Relaxed structures from a DFT study of gaseous SiF3(OMe); name: trifluoro(methoxy)silane

They can include metastable forms and fragments. An ion may have rearranged or come apart. Learned potentials proposed many of the starting structures.

The cation of SiF3(OMe) (1 C, 3 F, 3 H, 1 O and 1 Si atoms, charge +1, doublet), relaxed in ωB97X-D3(BJ):
9
pbc="F F F"
Si -0.632 0.403 -1.24
F -0.293 -1.053 -1.655
F -2.138 0.672 -1.025
F 0.142 1.487 -2.021
C 0.591 -0.387 1.155
O 0.017 0.564 0.389
H 0.082 -0.347 2.157
H 0.667 -1.38 0.715
H 1.564 0.04 1.524

The anion of SiF3(OMe) (1 C, 3 F, 3 H, 1 O and 1 Si atoms, charge -1, doublet), relaxed in ωB97X-D3(BJ):
9
pbc="F F F"
Si -0.371 0.552 -1.075
F 0.044 -0.921 -1.69
F -1.985 0.679 -1.329
F 0.025 1.41 -2.477
C 0.494 -0.356 1.332
O -0.608 0.04 0.571
H 0.187 -0.457 2.382
H 0.897 -1.325 1.001
H 1.315 0.377 1.286
